Relaxed crystal structures

MoRe3Os4 (Pmm2), relaxed in r2SCAN:
{"group": "Pmm2", "cell": {"a": 4.381, "b": 5.524, "c": 4.772}, "sites": [["Mo", "1a", 0, 0, 0.1667], ["Re", "1b", 0, 0.5, 0.1661], ["Re", "1c", 0.5, 0, 0.8276], ["Re", "1d", 0.5, 0.5, 0.8342], ["Os", "2g", 0, 0.2513, 0.6697], ["Os", "2h", 0.5, 0.2512, 0.3287]]}

MoRe5B2 (Amm2), relaxed in r2SCAN:
{"group": "Amm2", "cell": {"a": 7.256, "b": 2.949, "c": 9.286}, "sites": [["Mo", "2a", 0, 0, 0.4262], ["Re", "2b", 0.5, 0, 0.5713], ["Re", "4c", 0.1915, 0, 0.1355], ["Re", "4c", 0.31, 0, 0.8625], ["B", "2a", 0, 0, 0.7379], ["B", "2b", 0.5, 0, 0.2544]]}

MoReOsB6 (Ama2), relaxed in r2SCAN:
{"group": "Ama2", "cell": {"a": 7.477, "b": 5.037, "c": 8.74}, "sites": [["Mo", "4b", 0.25, 0.3311, 0], ["Re", "4b", 0.25, 0.3328, 0.3315], ["Os", "4b", 0.25, 0.3354, 0.667], ["B", "8c", 0.5473, 0.3328, -0.0014], ["B", "8c", 0.5475, 0.3345, 0.3333], ["B", "8c", 0.5477, 0.3316, 0.6662]]}

MoRe2B6 (R-3m), relaxed in r2SCAN:
{"group": "R-3m", "cell": {"a": 2.937, "c": 65.741}, "sites": [["Mo", "6c", 0, 0, 0.0244], ["Re", "6c", 0, 0, 0.2516], ["Re", "6c", 0, 0, 0.1384], ["B", "6c", 0, 0, 0.333], ["B", "6c", 0, 0, 0.2848], ["B", "6c", 0, 0, 0.0587], ["B", "6c", 0, 0, 0.1046], ["B", "6c", 0, 0, 0.2178], ["B", "6c", 0, 0, 0.1722]]}

MoRe2B6 (P63/mmc), relaxed in r2SCAN:
{"group": "P6_3/mmc", "cell": {"a": 2.937, "c": 43.837}, "sites": [["Mo", "4f", "1/3", "2/3", 0.2867], ["Re", "4f", "1/3", "2/3", 0.6274], ["Re", "4f", "1/3", "2/3", 0.4576], ["B", "2b", 0, 0, 0.25], ["B", "2d", "1/3", "2/3", 0.75], ["B", "4f", "1/3", "2/3", 0.6772], ["B", "4f", "1/3", "2/3", 0.3382], ["B", "4f", "1/3", "2/3", 0.4069], ["B", "4f", "1/3", "2/3", 0.5766], ["B", "4f", "1/3", "2/3", 0.5083]]}
